Relaxed surfaces of V2P2O9 (Pbcn)

Miller indices refer to the conventional cell with roughly a = 8.4 Å, b = 9.5 Å, c = 7.6 Å. A slab's termination, or an adsorbate's site, needn't be the most stable one. Unless it was free, the lattice is the bulk crystal's, which may come from another functional.

A (110) slab with OH added as an adsorbate (1 H, 73 O, 16 P and 16 V atoms, net moment 1 μB), relaxed in r2SCAN+U with the first 30 atoms held:
106
Lattice="7.4463 0 0 0 12.6963 0 0 0 25.4344" pbc="T T F"
O 1.796 1.295 5.874
O 1.919 7.643 5.873
O 5.544 1.036 6.094
O 0.187 5.561 6.129
O 5.619 7.383 6.099
O 3.531 11.91 6.127
O 3.586 5.555 6.159
O 0.126 11.904 6.16
O 3.819 3.071 6.303
O 7.346 9.419 6.303
V 3.935 1.125 6.378
V 0.255 1.156 6.395
O 7.255 3.074 6.414
V 3.459 7.503 6.395
V 7.227 7.473 6.38
O 3.904 9.422 6.413
P 3.386 4.329 7.029
P 0.33 10.678 7.031
P 3.405 10.709 7.05
P 0.312 4.36 7.05
O 1.848 4.124 7.368
O 1.869 10.48 7.37
O 3.546 1.011 8.219
O 0.174 7.36 8.221
O 0.306 0.943 8.268
O 3.409 7.292 8.268
O 4.038 4.503 8.395
O 7.111 4.633 8.396
O 7.123 10.848 8.396
O 4.055 10.98 8.394
O 5.619 1.665 9.333
O 5.542 8.013 9.329
P 4.084 1.369 9.589
P 7.152 1.366 9.591
P 4.009 7.713 9.593
P 7.077 7.723 9.587
O 0.312 2.62 10.143
O 1.875 4.78 10.141
O 1.851 11.13 10.138
O 3.441 2.574 10.198
V 3.469 4.519 10.231
O 0.276 8.928 10.191
O 3.407 8.962 10.159
V 0.256 10.871 10.225
V 7.173 4.474 10.292
V 3.987 10.817 10.303
O 3.965 0.183 10.57
O 7.232 0.188 10.58
O 5.591 4.303 10.586
O 3.928 6.536 10.584
O 7.195 6.536 10.568
O 5.57 10.651 10.589
O 1.863 0.461 12.334
O 3.508 4.576 12.349
O 1.842 6.806 12.346
O 0.222 10.933 12.319
O 0.23 4.579 12.36
O 3.497 10.93 12.416
V 3.443 0.279 12.631
V 0.256 6.641 12.625
V 7.189 0.246 12.694
O 7.154 2.189 12.719
V 3.959 6.612 12.702
O 4.028 2.142 12.791
O 5.552 6.343 12.787
O 3.992 8.548 12.79
O 7.146 8.499 12.761
O 5.597 12.683 12.792
P 0.35 3.39 13.335
P 3.419 3.397 13.335
P 0.298 9.756 13.314
P 3.374 9.759 13.431
O 1.884 3.097 13.59
O 1.817 9.469 13.626
O 3.349 0.123 14.528
O 0.291 0.289 14.541
O 0.275 6.461 14.522
O 3.376 6.588 14.531
O 7.097 10.2 14.606
O 7.251 3.737 14.707
O 4.003 3.816 14.671
O 3.883 10.08 14.811
O 5.533 0.564 15.581
O 5.553 7.012 15.593
P 3.991 0.376 15.873
P 7.082 0.423 15.906
P 7.097 6.747 15.872
P 4.014 6.786 15.894
O 3.513 1.664 16.523
V 0.176 3.631 16.548
V 3.932 3.604 16.537
O 0.184 8.026 16.491
V 7.162 9.949 16.464
O 0.027 1.692 16.642
O 3.528 8.059 16.578
O 1.829 10.066 16.725
O 1.787 3.714 16.837
O 7.214 5.542 16.793
O 3.808 5.573 16.78
V 3.44 9.961 16.783
O 3.811 11.864 16.787
O 7.319 11.895 16.769
O 5.638 9.788 16.94
O 5.47 3.477 17.065
O 3.642 9.889 18.547
H 2.826 9.977 19.054

A (110) slab with O added as an adsorbate (73 O, 16 P and 16 V atoms, net moment 2 μB), relaxed in r2SCAN+U with the first 30 atoms held:
105
Lattice="7.4463 0 0 0 12.6963 0 0 0 25.4344" pbc="T T F"
O 1.796 1.295 5.874
O 1.919 7.643 5.873
O 5.544 1.036 6.094
O 0.187 5.561 6.129
O 5.619 7.383 6.099
O 3.531 11.91 6.127
O 3.586 5.555 6.159
O 0.126 11.904 6.16
O 3.819 3.071 6.303
O 7.346 9.419 6.303
V 3.935 1.125 6.378
V 0.255 1.156 6.395
O 7.255 3.074 6.414
V 3.459 7.503 6.395
V 7.227 7.473 6.38
O 3.904 9.422 6.413
P 3.386 4.329 7.029
P 0.33 10.678 7.031
P 3.405 10.709 7.05
P 0.312 4.36 7.05
O 1.848 4.124 7.368
O 1.869 10.48 7.37
O 3.546 1.011 8.219
O 0.174 7.36 8.221
O 0.306 0.943 8.268
O 3.409 7.292 8.268
O 4.038 4.503 8.395
O 7.111 4.633 8.396
O 7.123 10.848 8.396
O 4.055 10.98 8.394
O 5.617 1.663 9.335
O 5.539 8.012 9.327
P 4.081 1.367 9.591
P 7.149 1.366 9.588
P 4.005 7.714 9.594
P 7.071 7.722 9.584
O 0.314 2.619 10.135
O 1.875 4.781 10.14
O 3.441 2.574 10.2
V 3.47 4.522 10.234
O 0.266 8.923 10.202
O 3.404 8.965 10.157
V 0.246 10.865 10.23
O 1.841 11.122 10.155
V 7.171 4.468 10.288
V 3.984 10.819 10.312
O 3.961 0.182 10.572
O 7.232 0.184 10.575
O 5.59 4.3 10.585
O 3.925 6.539 10.585
O 7.195 6.532 10.56
O 5.57 10.652 10.593
O 1.868 0.462 12.331
O 0.235 4.574 12.344
O 1.855 6.812 12.347
O 3.511 4.586 12.353
O 0.209 10.93 12.353
O 3.51 10.942 12.434
V 3.445 0.28 12.647
V 0.265 6.626 12.594
V 7.185 0.253 12.67
O 7.161 2.192 12.683
V 3.963 6.638 12.714
O 5.594 0 12.785
O 4.034 2.149 12.801
O 5.556 6.362 12.768
O 7.177 8.492 12.807
O 3.984 8.566 12.786
P 0.352 3.383 13.32
P 3.422 3.406 13.336
P 0.324 9.758 13.343
P 3.414 9.78 13.475
O 1.885 3.102 13.588
O 1.834 9.513 13.682
O 0.226 6.33 14.45
O 3.341 0.139 14.548
O 0.3 0.31 14.501
O 3.426 6.636 14.562
O 7.241 3.693 14.696
O 3.999 3.833 14.673
O 7.088 10.16 14.659
O 3.929 10.079 14.842
O 5.549 0.488 15.579
O 5.607 7.099 15.654
P 7.144 6.74 15.807
P 4 0.364 15.891
P 7.103 0.42 15.871
P 4.058 6.828 15.929
O 0.373 8.042 16.226
O 3.572 1.673 16.536
V 0.19 3.635 16.536
V 3.971 3.62 16.537
V 0.032 9.939 16.459
O 0.031 1.676 16.629
O 3.586 8.089 16.638
O 7.394 11.864 16.679
O 1.801 3.708 16.81
O 3.863 5.59 16.784
O 7.28 5.583 16.777
O 3.807 11.864 16.819
O 5.519 3.501 17.044
V 3.431 9.971 16.98
O 1.704 10.031 17.11
O 6.206 9.695 17.351
O 3.865 9.905 18.475

A (110) slab (72 O, 16 P and 16 V atoms), relaxed in r2SCAN+U with the first 30 atoms held:
104
Lattice="7.4463 0 0 0 12.6963 0 0 0 25.4344" pbc="T T F"
O 1.796 1.295 5.874
O 1.919 7.643 5.873
O 5.544 1.036 6.094
O 0.187 5.561 6.129
O 5.619 7.383 6.099
O 3.531 11.91 6.127
O 3.586 5.555 6.159
O 0.126 11.904 6.16
O 3.819 3.071 6.303
O 7.346 9.419 6.303
V 3.935 1.125 6.378
V 0.255 1.156 6.395
O 7.255 3.074 6.414
V 3.459 7.503 6.395
V 7.227 7.473 6.38
O 3.904 9.422 6.413
P 3.386 4.329 7.029
P 0.33 10.678 7.031
P 3.405 10.709 7.05
P 0.312 4.36 7.05
O 1.848 4.124 7.368
O 1.869 10.48 7.37
O 3.546 1.011 8.219
O 0.174 7.36 8.221
O 0.306 0.943 8.268
O 3.409 7.292 8.268
O 4.038 4.503 8.395
O 7.111 4.633 8.396
O 7.123 10.848 8.396
O 4.055 10.98 8.394
O 5.619 1.664 9.334
O 5.54 8.015 9.325
P 4.083 1.371 9.59
P 7.152 1.365 9.59
P 4.006 7.715 9.593
P 7.071 7.719 9.586
O 0.316 2.618 10.136
O 1.877 4.783 10.138
O 3.401 8.971 10.142
O 3.443 2.577 10.2
V 3.47 4.524 10.232
O 0.264 8.919 10.21
V 0.241 10.862 10.235
O 1.835 11.122 10.153
V 7.173 4.469 10.29
V 3.986 10.825 10.299
O 3.963 0.186 10.572
O 7.234 0.185 10.58
O 5.591 4.299 10.588
O 3.93 6.541 10.586
O 7.191 6.53 10.563
O 5.57 10.653 10.59
O 1.879 0.461 12.345
O 0.243 4.573 12.347
O 1.857 6.822 12.34
O 3.506 4.588 12.353
O 0.199 10.921 12.371
O 3.495 10.94 12.381
V 0.271 6.628 12.605
V 7.191 0.249 12.681
V 3.458 0.29 12.653
O 7.17 2.189 12.692
V 3.968 6.624 12.717
O 4.01 8.557 12.72
O 4.04 2.153 12.805
O 5.556 6.341 12.785
O 7.145 8.488 12.834
O 5.597 12.691 12.791
P 0.359 3.385 13.326
P 3.426 3.41 13.341
P 0.308 9.749 13.367
P 3.388 9.755 13.374
O 1.893 3.103 13.595
O 1.841 9.461 13.613
O 0.321 0.305 14.504
O 0.282 6.336 14.462
O 3.379 0.127 14.561
O 3.436 6.699 14.578
O 7.25 3.703 14.7
O 4.012 3.848 14.669
O 3.918 10.076 14.745
O 7.168 10.159 14.713
O 5.579 0.573 15.576
O 5.641 7.073 15.617
P 7.177 6.741 15.814
P 4.04 0.386 15.902
P 7.129 0.437 15.877
P 4.099 6.836 15.941
O 0.382 8.037 16.265
O 3.574 1.688 16.536
V 0.221 3.643 16.538
V 3.996 3.625 16.537
O 0.09 1.691 16.624
V 0.087 9.946 16.568
V 3.403 9.996 16.635
O 3.685 8.085 16.713
O 7.385 11.89 16.698
O 1.832 3.728 16.814
O 3.899 5.586 16.778
O 7.298 5.58 16.784
O 3.883 11.881 16.833
O 5.544 3.493 17.042
O 1.693 10.023 17.273
O 6.277 9.724 17.508

A (110) slab with O2H added as an adsorbate (1 H, 74 O, 16 P and 16 V atoms, net moment 1 μB), relaxed in r2SCAN+U with the first 30 atoms held:
107
Lattice="7.4463 0 0 0 12.6963 0 0 0 25.4344" pbc="T T F"
O 1.796 1.295 5.874
O 1.919 7.643 5.873
O 5.544 1.036 6.094
O 0.187 5.561 6.129
O 5.619 7.383 6.099
O 3.531 11.91 6.127
O 3.586 5.555 6.159
O 0.126 11.904 6.16
O 3.819 3.071 6.303
O 7.346 9.419 6.303
V 3.935 1.125 6.378
V 0.255 1.156 6.395
O 7.255 3.074 6.414
V 3.459 7.503 6.395
V 7.227 7.473 6.38
O 3.904 9.422 6.413
P 3.386 4.329 7.029
P 0.33 10.678 7.031
P 3.405 10.709 7.05
P 0.312 4.36 7.05
O 1.848 4.124 7.368
O 1.869 10.48 7.37
O 3.546 1.011 8.219
O 0.174 7.36 8.221
O 0.306 0.943 8.268
O 3.409 7.292 8.268
O 4.038 4.503 8.395
O 7.111 4.633 8.396
O 7.123 10.848 8.396
O 4.055 10.98 8.394
O 5.62 1.666 9.331
O 5.542 8.012 9.329
P 4.085 1.37 9.588
P 7.152 1.367 9.592
P 4.009 7.712 9.594
P 7.077 7.722 9.588
O 0.312 2.62 10.146
O 1.875 4.781 10.14
O 1.851 11.131 10.136
O 3.442 2.575 10.196
V 3.469 4.52 10.23
O 0.276 8.928 10.189
O 3.407 8.961 10.161
V 0.256 10.872 10.225
V 7.174 4.475 10.293
V 3.987 10.818 10.301
O 3.967 0.184 10.569
O 7.232 0.187 10.58
O 5.592 4.304 10.587
O 3.929 6.535 10.584
O 7.196 6.537 10.569
O 5.569 10.651 10.59
O 1.864 0.464 12.332
O 3.506 4.578 12.348
O 1.842 6.809 12.345
O 0.221 10.93 12.319
O 0.233 4.578 12.363
O 3.491 10.931 12.409
V 3.445 0.284 12.629
V 0.257 6.639 12.629
V 7.191 0.244 12.697
O 7.157 2.187 12.726
V 3.957 6.61 12.706
O 4.032 2.145 12.788
O 5.549 6.341 12.789
O 7.142 8.495 12.759
O 4.002 8.551 12.794
O 5.599 12.681 12.79
P 0.354 3.389 13.338
P 3.422 3.398 13.334
P 0.294 9.753 13.312
P 3.366 9.759 13.418
O 1.888 3.096 13.592
O 1.816 9.46 13.617
O 3.356 0.131 14.523
O 0.297 0.273 14.542
O 0.284 6.467 14.527
O 3.367 6.594 14.534
O 7.098 10.194 14.607
O 7.258 3.737 14.711
O 4.009 3.821 14.667
O 3.878 10.091 14.8
O 5.539 0.61 15.564
O 5.551 6.981 15.572
P 4.001 0.39 15.867
P 7.081 0.423 15.903
P 7.092 6.741 15.875
P 4.012 6.782 15.897
O 3.509 1.674 16.515
V 3.94 3.605 16.535
O 0.16 8.022 16.505
V 7.144 9.943 16.466
O 0.048 1.683 16.642
V 0.182 3.627 16.552
O 3.546 8.049 16.599
V 3.436 9.972 16.719
O 1.821 10.051 16.653
O 1.791 3.714 16.846
O 7.216 5.536 16.795
O 3.806 5.566 16.78
O 3.845 11.88 16.78
O 7.283 11.889 16.768
O 5.601 9.776 16.901
O 5.477 3.47 17.066
O 3.466 10.013 18.53
O 4.62 10.294 19.254
H 4.226 10.572 20.097

A (110) slab with O2H added as an adsorbate (1 H, 74 O, 16 P and 16 V atoms, net moment 1 μB), relaxed in r2SCAN+U with the first 30 atoms held:
107
Lattice="7.4463 0 0 0 12.6963 0 0 0 25.4344" pbc="T T F"
O 1.796 1.295 5.874
O 1.919 7.643 5.873
O 5.544 1.036 6.094
O 0.187 5.561 6.129
O 5.619 7.383 6.099
O 3.531 11.91 6.127
O 3.586 5.555 6.159
O 0.126 11.904 6.16
O 3.819 3.071 6.303
O 7.346 9.419 6.303
V 3.935 1.125 6.378
V 0.255 1.156 6.395
O 7.255 3.074 6.414
V 3.459 7.503 6.395
V 7.227 7.473 6.38
O 3.904 9.422 6.413
P 3.386 4.329 7.029
P 0.33 10.678 7.031
P 3.405 10.709 7.05
P 0.312 4.36 7.05
O 1.848 4.124 7.368
O 1.869 10.48 7.37
O 3.546 1.011 8.219
O 0.174 7.36 8.221
O 0.306 0.943 8.268
O 3.409 7.292 8.268
O 4.038 4.503 8.395
O 7.111 4.633 8.396
O 7.123 10.848 8.396
O 4.055 10.98 8.394
O 5.618 1.665 9.333
O 5.541 8.016 9.327
P 4.084 1.37 9.589
P 7.151 1.368 9.59
P 4.008 7.713 9.593
P 7.075 7.724 9.586
O 0.312 2.621 10.142
O 1.876 4.782 10.143
O 1.849 11.13 10.143
O 3.442 2.575 10.198
V 3.47 4.521 10.231
O 0.274 8.929 10.192
O 3.406 8.964 10.158
V 0.254 10.872 10.226
V 7.173 4.474 10.292
V 3.985 10.819 10.304
O 3.964 0.184 10.57
O 7.233 0.188 10.579
O 5.591 4.305 10.587
O 3.929 6.537 10.583
O 7.193 6.537 10.566
O 5.568 10.653 10.594
O 1.866 0.466 12.332
O 1.846 6.809 12.338
O 0.221 10.936 12.325
O 0.233 4.584 12.356
O 3.51 4.581 12.35
O 3.497 10.934 12.424
V 3.446 0.286 12.639
V 0.26 6.64 12.618
V 7.191 0.254 12.689
O 7.158 2.196 12.714
V 3.957 6.611 12.705
O 4.029 2.148 12.795
O 5.552 6.354 12.781
O 7.154 8.502 12.766
O 3.977 8.55 12.788
O 5.599 12.689 12.787
P 0.352 3.396 13.334
P 3.421 3.403 13.339
P 0.294 9.763 13.319
P 3.37 9.761 13.432
O 1.885 3.106 13.593
O 1.812 9.494 13.657
O 3.353 0.128 14.535
O 0.301 0.296 14.529
O 0.278 6.451 14.506
O 3.381 6.601 14.535
O 7.068 10.201 14.609
O 7.25 3.74 14.705
O 4.007 3.826 14.671
O 3.902 10.074 14.813
O 5.542 0.624 15.55
O 5.564 7.042 15.582
P 4.01 0.396 15.873
P 7.084 0.448 15.89
P 4.026 6.801 15.898
P 7.104 6.759 15.855
O 0.207 8.046 16.447
O 3.517 1.68 16.521
V 0.185 3.648 16.548
V 3.95 3.615 16.539
V 7.2 9.969 16.457
O 0.052 1.705 16.631
O 3.555 8.065 16.6
V 3.416 9.992 16.726
O 1.799 10.121 16.666
O 7.289 11.912 16.747
O 1.794 3.735 16.833
O 3.837 5.579 16.776
O 7.218 5.564 16.785
O 3.879 11.883 16.79
O 5.49 3.481 17.059
O 5.708 9.78 17.097
O 3.444 9.892 18.534
H 5.259 9.625 18.728
O 4.498 9.635 19.358

A (110) slab with O2H added as an adsorbate (1 H, 74 O, 16 P and 16 V atoms, net moment 1 μB), relaxed in r2SCAN+U with the first 30 atoms held:
107
Lattice="7.4463 0 0 0 12.6963 0 0 0 25.4344" pbc="T T F"
O 1.796 1.295 5.874
O 1.919 7.643 5.873
O 5.544 1.036 6.094
O 0.187 5.561 6.129
O 5.619 7.383 6.099
O 3.531 11.91 6.127
O 3.586 5.555 6.159
O 0.126 11.904 6.16
O 3.819 3.071 6.303
O 7.346 9.419 6.303
V 3.935 1.125 6.378
V 0.255 1.156 6.395
O 7.255 3.074 6.414
V 3.459 7.503 6.395
V 7.227 7.473 6.38
O 3.904 9.422 6.413
P 3.386 4.329 7.029
P 0.33 10.678 7.031
P 3.405 10.709 7.05
P 0.312 4.36 7.05
O 1.848 4.124 7.368
O 1.869 10.48 7.37
O 3.546 1.011 8.219
O 0.174 7.36 8.221
O 0.306 0.943 8.268
O 3.409 7.292 8.268
O 4.038 4.503 8.395
O 7.111 4.633 8.396
O 7.123 10.848 8.396
O 4.055 10.98 8.394
O 5.618 1.664 9.334
O 5.541 8.013 9.329
P 4.084 1.367 9.59
P 7.152 1.366 9.591
P 4.008 7.712 9.594
P 7.076 7.722 9.587
O 0.312 2.62 10.143
O 1.876 4.78 10.141
O 1.849 11.127 10.142
O 3.441 2.573 10.199
V 3.47 4.518 10.231
O 0.274 8.927 10.192
O 3.406 8.962 10.159
V 0.253 10.871 10.226
V 7.173 4.474 10.292
V 3.985 10.817 10.303
O 3.963 0.182 10.571
O 7.233 0.187 10.58
O 5.591 4.302 10.586
O 3.928 6.535 10.583
O 7.195 6.536 10.567
O 5.568 10.651 10.592
O 1.864 0.463 12.335
O 1.845 6.807 12.341
O 0.219 10.934 12.325
O 0.232 4.581 12.357
O 3.509 4.576 12.35
O 3.496 10.93 12.426
V 3.443 0.282 12.64
V 0.259 6.638 12.621
V 7.188 0.252 12.692
O 7.155 2.193 12.716
V 3.958 6.608 12.705
O 4.027 2.143 12.796
O 5.552 6.349 12.784
O 3.976 8.547 12.788
O 7.152 8.499 12.765
O 5.597 12.686 12.79
P 0.351 3.393 13.336
P 3.42 3.399 13.339
P 0.292 9.76 13.319
P 3.368 9.757 13.433
O 1.884 3.101 13.593
O 1.81 9.49 13.657
O 3.348 0.119 14.536
O 0.296 0.293 14.533
O 0.279 6.451 14.511
O 3.382 6.593 14.535
O 7.066 10.197 14.608
O 7.25 3.739 14.706
O 4.005 3.821 14.672
O 3.899 10.067 14.814
O 5.535 0.616 15.553
O 5.564 7.032 15.586
P 4.002 0.392 15.875
P 7.078 0.445 15.893
P 4.025 6.796 15.897
P 7.105 6.756 15.861
O 3.51 1.675 16.522
V 0.181 3.645 16.549
V 3.943 3.613 16.541
O 0.205 8.041 16.459
V 7.195 9.966 16.457
O 0.043 1.703 16.633
O 3.553 8.064 16.592
V 3.41 9.987 16.731
O 1.796 10.125 16.659
O 1.791 3.73 16.832
O 3.831 5.577 16.777
O 7.219 5.558 16.789
O 3.868 11.877 16.792
O 7.283 11.909 16.752
O 5.483 3.478 17.061
O 5.698 9.773 17.078
O 3.449 9.839 18.518
H 5.24 9.42 18.682
O 4.481 9.43 19.315

A (110) slab with OH added as an adsorbate (1 H, 73 O, 16 P and 16 V atoms, net moment 1 μB), relaxed in r2SCAN+U with the first 30 atoms held:
106
Lattice="7.4463 0 0 0 12.6963 0 0 0 25.4344" pbc="T T F"
O 1.796 1.295 5.874
O 1.919 7.643 5.873
O 5.544 1.036 6.094
O 0.187 5.561 6.129
O 5.619 7.383 6.099
O 3.531 11.91 6.127
O 3.586 5.555 6.159
O 0.126 11.904 6.16
O 3.819 3.071 6.303
O 7.346 9.419 6.303
V 3.935 1.125 6.378
V 0.255 1.156 6.395
O 7.255 3.074 6.414
V 3.459 7.503 6.395
V 7.227 7.473 6.38
O 3.904 9.422 6.413
P 3.386 4.329 7.029
P 0.33 10.678 7.031
P 3.405 10.709 7.05
P 0.312 4.36 7.05
O 1.848 4.124 7.368
O 1.869 10.48 7.37
O 3.546 1.011 8.219
O 0.174 7.36 8.221
O 0.306 0.943 8.268
O 3.409 7.292 8.268
O 4.038 4.503 8.395
O 7.111 4.633 8.396
O 7.123 10.848 8.396
O 4.055 10.98 8.394
O 5.621 1.668 9.332
O 5.541 8.015 9.319
P 4.088 1.373 9.584
P 7.154 1.361 9.594
P 4.012 7.716 9.589
P 7.073 7.714 9.59
O 0.315 2.614 10.146
O 1.872 4.783 10.134
O 3.436 2.574 10.188
V 3.465 4.516 10.225
O 0.259 8.913 10.223
O 3.411 8.962 10.164
V 0.237 10.857 10.245
O 1.833 11.11 10.167
V 7.172 4.47 10.296
V 3.993 10.82 10.298
O 3.967 0.182 10.56
O 7.225 0.179 10.58
O 5.589 4.294 10.585
O 3.933 6.533 10.573
O 7.184 6.528 10.567
O 5.576 10.649 10.588
O 1.852 0.453 12.308
O 3.501 4.579 12.335
O 1.829 6.836 12.322
O 0.237 4.582 12.361
O 0.197 10.92 12.415
O 3.523 10.933 12.373
V 3.436 0.296 12.602
V 0.254 6.65 12.644
V 7.186 0.243 12.703
O 7.163 2.189 12.717
V 3.978 6.595 12.665
O 4.017 2.151 12.754
O 5.569 6.319 12.762
O 4.101 8.548 12.795
O 5.591 12.692 12.785
O 7.109 8.509 12.904
P 0.351 3.392 13.338
P 3.418 3.4 13.325
P 0.356 9.744 13.403
P 3.41 9.748 13.365
O 1.883 9.373 13.47
O 1.886 3.107 13.6
O 3.326 0.177 14.493
O 0.287 0.285 14.543
O 0.296 6.426 14.53
O 3.371 6.516 14.463
O 7.244 3.728 14.709
O 4.022 3.801 14.654
O 3.841 10.14 14.76
O 7.407 10.161 14.81
O 5.514 0.763 15.479
O 5.542 7.007 15.534
P 3.998 0.448 15.819
P 3.997 6.777 15.822
P 7.026 0.469 15.878
P 7.075 6.742 15.856
O 3.498 8.082 16.417
O 3.463 1.694 16.503
V 3.918 3.621 16.53
O 0.139 8.038 16.451
O 0.042 1.695 16.643
V 0.163 3.642 16.554
O 3.793 5.591 16.742
V 3.938 9.953 16.713
V 7.246 9.954 16.71
O 3.927 11.908 16.698
O 7.088 11.919 16.729
O 1.771 3.742 16.837
O 7.178 5.551 16.794
O 5.451 3.48 17.065
O 5.551 9.721 17.174
O 3.082 9.949 18.061
O 0.61 9.952 18.193
H 1.612 9.937 18.318

A (110) slab with OH added as an adsorbate (1 H, 73 O, 16 P and 16 V atoms, net moment 1 μB), relaxed in r2SCAN+U with the first 30 atoms held:
106
Lattice="7.4463 0 0 0 12.6963 0 0 0 25.4344" pbc="T T F"
O 1.796 1.295 5.874
O 1.919 7.643 5.873
O 5.544 1.036 6.094
O 0.187 5.561 6.129
O 5.619 7.383 6.099
O 3.531 11.91 6.127
O 3.586 5.555 6.159
O 0.126 11.904 6.16
O 3.819 3.071 6.303
O 7.346 9.419 6.303
V 3.935 1.125 6.378
V 0.255 1.156 6.395
O 7.255 3.074 6.414
V 3.459 7.503 6.395
V 7.227 7.473 6.38
O 3.904 9.422 6.413
P 3.386 4.329 7.029
P 0.33 10.678 7.031
P 3.405 10.709 7.05
P 0.312 4.36 7.05
O 1.848 4.124 7.368
O 1.869 10.48 7.37
O 3.546 1.011 8.219
O 0.174 7.36 8.221
O 0.306 0.943 8.268
O 3.409 7.292 8.268
O 4.038 4.503 8.395
O 7.111 4.633 8.396
O 7.123 10.848 8.396
O 4.055 10.98 8.394
O 5.621 1.668 9.332
O 5.542 8.015 9.319
P 4.088 1.372 9.584
P 7.154 1.362 9.594
P 4.012 7.715 9.589
P 7.073 7.714 9.59
O 0.315 2.615 10.144
O 1.872 4.783 10.133
O 3.436 2.573 10.19
V 3.464 4.516 10.226
O 0.26 8.913 10.224
O 3.411 8.962 10.164
V 0.24 10.858 10.243
O 1.836 11.111 10.165
V 7.171 4.47 10.295
V 3.995 10.82 10.299
O 3.969 0.182 10.56
O 7.226 0.18 10.58
O 5.588 4.293 10.585
O 3.933 6.533 10.573
O 7.183 6.528 10.567
O 5.579 10.649 10.587
O 1.852 0.454 12.307
O 3.496 4.578 12.335
O 1.829 6.836 12.321
O 0.235 4.582 12.359
O 0.206 10.922 12.408
O 3.532 10.935 12.375
V 3.435 0.293 12.603
V 0.253 6.649 12.642
V 7.185 0.245 12.701
O 7.158 2.19 12.709
V 3.978 6.598 12.665
O 4.015 2.15 12.763
O 5.566 6.317 12.763
O 4.113 8.55 12.79
O 5.591 12.691 12.786
O 7.118 8.511 12.908
P 0.346 3.391 13.334
P 3.412 3.401 13.326
P 0.37 9.746 13.395
P 3.425 9.749 13.368
O 1.896 9.371 13.464
O 1.88 3.104 13.598
O 3.315 0.163 14.492
O 0.279 0.302 14.545
O 0.287 6.413 14.526
O 3.36 6.533 14.463
O 7.236 3.722 14.705
O 4.011 3.81 14.655
O 3.857 10.132 14.764
O 7.429 10.179 14.8
O 5.499 0.762 15.478
O 5.534 7.004 15.529
P 3.984 0.445 15.818
P 3.99 6.782 15.823
P 7.012 0.475 15.877
P 7.068 6.741 15.85
O 0.135 8.039 16.435
O 3.501 8.09 16.428
O 3.446 1.692 16.498
V 3.9 3.623 16.528
O 0.022 1.701 16.648
V 0.15 3.644 16.554
O 3.779 5.596 16.741
V 3.961 9.951 16.73
V 7.272 9.962 16.69
O 3.914 11.904 16.701
O 7.07 11.923 16.726
O 1.759 3.745 16.835
O 7.166 5.553 16.792
O 5.432 3.484 17.065
O 5.573 9.721 17.172
O 3.142 9.945 18.107
O 0.7 9.974 18.124
H 1.714 9.955 18.267

A (110) slab with O added as an adsorbate (73 O, 16 P and 16 V atoms, net moment 2 μB), relaxed in r2SCAN+U with the first 30 atoms held:
105
Lattice="7.4463 0 0 0 12.6963 0 0 0 25.4344" pbc="T T F"
O 1.796 1.295 5.874
O 1.919 7.643 5.873
O 5.544 1.036 6.094
O 0.187 5.561 6.129
O 5.619 7.383 6.099
O 3.531 11.91 6.127
O 3.586 5.555 6.159
O 0.126 11.904 6.16
O 3.819 3.071 6.303
O 7.346 9.419 6.303
V 3.935 1.125 6.378
V 0.255 1.156 6.395
O 7.255 3.074 6.414
V 3.459 7.503 6.395
V 7.227 7.473 6.38
O 3.904 9.422 6.413
P 3.386 4.329 7.029
P 0.33 10.678 7.031
P 3.405 10.709 7.05
P 0.312 4.36 7.05
O 1.848 4.124 7.368
O 1.869 10.48 7.37
O 3.546 1.011 8.219
O 0.174 7.36 8.221
O 0.306 0.943 8.268
O 3.409 7.292 8.268
O 4.038 4.503 8.395
O 7.111 4.633 8.396
O 7.123 10.848 8.396
O 4.055 10.98 8.394
O 5.623 1.668 9.329
O 5.545 8.011 9.329
P 4.092 1.375 9.582
P 7.157 1.36 9.598
P 4.014 7.716 9.587
P 7.081 7.715 9.593
O 1.876 4.777 10.143
O 3.406 8.966 10.144
O 1.828 11.125 10.149
O 0.311 2.614 10.16
O 3.441 2.575 10.19
V 3.47 4.515 10.224
O 0.271 8.92 10.207
V 7.177 4.477 10.302
V 3.989 10.823 10.283
V 0.236 10.86 10.251
O 3.969 0.186 10.559
O 7.225 0.181 10.587
O 5.593 4.303 10.587
O 3.931 6.533 10.572
O 7.199 6.534 10.577
O 5.567 10.647 10.595
O 1.858 0.474 12.32
O 3.52 4.576 12.341
O 1.841 6.813 12.341
O 3.455 10.929 12.318
O 0.233 4.588 12.377
O 0.197 10.929 12.421
V 3.443 0.306 12.594
V 7.189 0.221 12.724
V 3.979 6.572 12.659
V 0.264 6.682 12.676
O 3.99 8.523 12.723
O 4.032 2.152 12.759
O 7.165 2.183 12.774
O 5.576 6.345 12.779
O 7.141 8.521 12.822
O 5.589 12.68 12.786
P 3.431 3.398 13.334
P 3.333 9.74 13.282
P 0.36 3.401 13.353
P 0.266 9.767 13.46
O 1.9 3.108 13.598
O 1.842 9.46 13.627
O 3.373 0.161 14.49
O 3.397 6.505 14.468
O 0.32 0.211 14.561
O 0.372 6.581 14.598
O 3.975 10.131 14.627
O 4.036 3.795 14.663
O 7.285 3.78 14.728
O 7.189 10.103 14.81
O 5.566 0.763 15.481
O 5.572 6.926 15.522
P 4.053 0.443 15.813
P 4.035 6.744 15.826
P 7.067 0.425 15.896
P 7.104 6.779 15.921
O 3.558 8.071 16.404
V 3.706 9.985 16.409
O 3.509 1.679 16.508
V 3.949 3.606 16.54
O 0.096 1.666 16.632
V 0.2 3.633 16.566
O 0.026 8.075 16.628
O 4.023 11.884 16.668
O 3.8 5.578 16.76
O 7.248 5.558 16.815
O 2.192 10.126 16.85
O 7.105 11.886 16.779
O 1.808 3.719 16.854
V 7.042 9.942 17
O 5.489 3.481 17.06
O 5.343 9.774 17.252
O 0.137 9.941 18.462
